Relaxed structures: P4/mbm YB4(100) on Im-3m W(110)

2 cells of YB4(100) on 8 of W(110), with [010] along [3-31]; the film is strained by +3.0% and −3.8% in the plane and +0.2% along its normal. The learned potential PET-MAD placed the film on the substrate, for up to three pairs of terminations. DFT then relaxed up to 6 Å on each side of the interface, with the rest of the substrate held and the rest of the film rigid, and the same atoms of each slab alone.

The interface (64 B, 48 W and 16 Y atoms), relaxed in r2SCAN+rVV10:
128
Lattice="-4.5594 5.1584 0 -6.3832 -5.1584 0 0 0 40.32" pbc="T T F"
W -5.47 -3.866 7.143
W -9.118 -1.287 7.143
W -6.382 -1.287 7.143
W -3.647 -1.287 7.143
W -7.294 1.292 7.143
W -4.559 1.292 7.143
W -1.823 1.292 7.143
W -5.47 3.871 7.143
W -6.382 -5.157 9.294
W -7.294 -2.578 9.294
W -4.558 -2.578 9.294
W -8.206 0.001 9.294
W -5.47 0.001 9.294
W -2.734 0.001 9.294
W -6.382 2.58 9.294
W -3.646 2.58 9.294
W -5.471 -3.869 11.522
W -9.119 -1.29 11.522
W -6.383 -1.29 11.522
W -3.647 -1.29 11.522
W -7.295 1.29 11.522
W -4.559 1.29 11.522
W -1.824 1.29 11.522
W -5.471 3.869 11.522
W -2.728 0.001 13.748
W -6.379 2.575 13.746
W -6.378 -5.151 13.756
W -7.285 -2.569 13.755
W -4.559 -2.574 13.762
W -8.203 0.005 13.767
W -5.469 0.007 13.756
W -3.642 2.589 13.764
W -5.446 -3.859 15.993
W -9.106 -1.289 16.003
W -6.378 -1.267 16.016
W -3.651 -1.298 15.959
W -7.287 1.281 16.006
W -4.544 1.307 15.981
W -1.823 1.325 15.968
W -5.443 3.864 15.973
W -2.713 0.094 18.066
W -6.323 2.577 18.142
W -4.565 5.067 18.11
W -4.552 -2.585 18.199
W -7.306 -2.534 18.187
W -5.428 0.009 18.206
W -3.64 2.607 18.323
W -8.2 0.07 18.355
B -5.771 -1.419 20.003
B -2.608 1.298 20.05
Y -6.037 -4.026 20.505
Y -2.978 -1.369 20.462
B -4.737 3.647 20.536
B -7.957 1.125 20.56
B -6.791 -0.093 20.78
B -3.599 2.474 20.91
B -5.079 -0.217 21.248
B -8.241 -2.823 21.297
B -6.953 -1.778 21.27
B -3.774 0.827 21.35
B -2.011 0.654 21.625
B -5.218 -1.918 21.651
B -0.91 -0.632 21.91
B -4.082 -3.178 21.96
B -6.197 -0.774 22.508
Y -9.013 -0.696 22.627
B -2.977 1.794 22.56
Y -5.849 1.892 22.57
Y -6.774 -3.187 23.622
Y -3.603 -0.629 23.622
B -8.418 1.777 23.631
B -5.238 4.344 23.604
B -6.38 -0.526 24.213
B -3.167 2.052 24.238
B -7.486 0.656 24.608
B -4.293 3.235 24.601
B -10.527 -0.222 24.865
B -9.216 0.808 24.871
B -7.331 2.355 24.875
B -6.024 3.386 24.867
B -4.502 -2.641 25.136
B -1.317 -0.065 25.123
B -5.607 -1.425 25.492
B -2.415 1.155 25.492
B -8.116 1.381 26.113
B -4.925 3.96 26.113
Y -8.411 -1.349 26.157
Y -5.219 1.23 26.157
Y -6.127 -3.927 27.131
Y -2.936 -1.348 27.131
B -5.839 -1.2 27.173
B -2.647 1.379 27.173
B -7.886 1.155 27.795
B -4.694 3.735 27.795
B -6.785 -0.06 28.147
B -3.594 2.519 28.147
B -8.243 -2.796 28.419
B -6.946 -1.769 28.424
B -5.051 -0.217 28.419
B -3.754 0.81 28.424
B -5.206 -1.919 28.682
B -2.015 0.66 28.682
B -4.099 -3.119 29.064
B -0.907 -0.539 29.064
B -6.159 -0.797 29.639
B -2.967 1.782 29.639
Y -9.063 -0.624 29.729
Y -5.872 1.955 29.729
Y -6.716 -3.255 30.712
Y -3.525 -0.676 30.712
B -8.414 1.77 30.748
B -5.223 4.35 30.748
B -6.367 -0.573 31.328
B -3.175 2.007 31.328
B -7.468 0.637 31.637
B -4.277 3.216 31.637
B -10.5 -0.234 32.042
B -9.194 0.801 32.035
B -7.308 2.345 32.042
B -6.002 3.38 32.035
B -4.455 -2.671 32.401
B -5.546 -1.452 32.419
B -1.263 -0.092 32.401
B -2.354 1.127 32.419
Y -8.464 -1.373 33.198
Y -5.273 1.206 33.198
B -7.983 1.254 33.211
B -4.791 3.833 33.211

The strained slab of P4/mbm YB4(100) alone (64 B and 16 Y atoms), relaxed in r2SCAN+rVV10:
80
Lattice="-4.5594 5.1584 0 -6.3832 -5.1584 0 0 0 26.88" pbc="T T F"
B -5.67 -1.319 6.84
B -2.477 1.258 6.839
Y -6.19 -3.91 6.862
Y -3.007 -1.335 6.86
B -6.701 -0.08 7.666
B -7.772 1.136 7.699
B -3.507 2.498 7.666
B -4.577 3.713 7.708
B -8.185 -2.809 8.026
B -6.87 -1.773 8.035
B -4.996 -0.228 8.026
B -3.679 0.805 8.035
B -5.159 -1.922 8.433
B -1.967 0.657 8.431
B -4.048 -3.108 8.758
B -0.857 -0.529 8.758
B -6.102 -0.793 9.318
Y -8.96 -0.637 9.34
B -2.91 1.787 9.318
Y -5.774 1.938 9.34
Y -6.748 -3.194 10.371
Y -3.557 -0.615 10.371
B -8.411 1.812 10.441
B -5.219 4.391 10.441
B -6.339 -0.516 11.014
B -3.147 2.063 11.014
B -7.452 0.674 11.404
B -4.26 3.253 11.403
B -10.496 -0.204 11.662
B -9.185 0.831 11.66
B -7.304 2.375 11.662
B -5.993 3.41 11.659
B -4.476 -2.62 11.94
B -1.284 -0.041 11.94
B -5.576 -1.405 12.288
B -2.384 1.174 12.288
B -8.085 1.4 12.909
B -4.894 3.979 12.909
Y -8.38 -1.33 12.953
Y -5.188 1.249 12.953
Y -6.096 -3.908 13.927
Y -2.905 -1.329 13.927
B -5.808 -1.181 13.97
B -2.616 1.399 13.97
B -7.855 1.175 14.591
B -4.663 3.754 14.591
B -6.754 -0.041 14.943
B -3.563 2.539 14.943
B -8.212 -2.777 15.214
B -6.915 -1.75 15.22
B -5.02 -0.198 15.214
B -3.723 0.829 15.22
B -5.175 -1.9 15.478
B -1.984 0.679 15.478
B -4.068 -3.099 15.86
B -0.876 -0.52 15.86
B -6.128 -0.778 16.435
B -2.936 1.801 16.435
Y -9.032 -0.605 16.525
Y -5.841 1.974 16.525
Y -6.685 -3.236 17.508
Y -3.494 -0.657 17.508
B -8.383 1.79 17.544
B -5.192 4.369 17.544
B -6.336 -0.553 18.124
B -3.144 2.026 18.124
B -7.437 0.657 18.433
B -4.246 3.236 18.433
B -10.469 -0.215 18.838
B -9.163 0.82 18.831
B -7.277 2.364 18.838
B -5.971 3.399 18.831
B -4.424 -2.652 19.198
B -5.515 -1.433 19.215
B -1.232 -0.073 19.198
B -2.323 1.146 19.215
Y -8.433 -1.354 19.994
Y -5.242 1.225 19.994
B -7.952 1.273 20.007
B -4.76 3.852 20.007
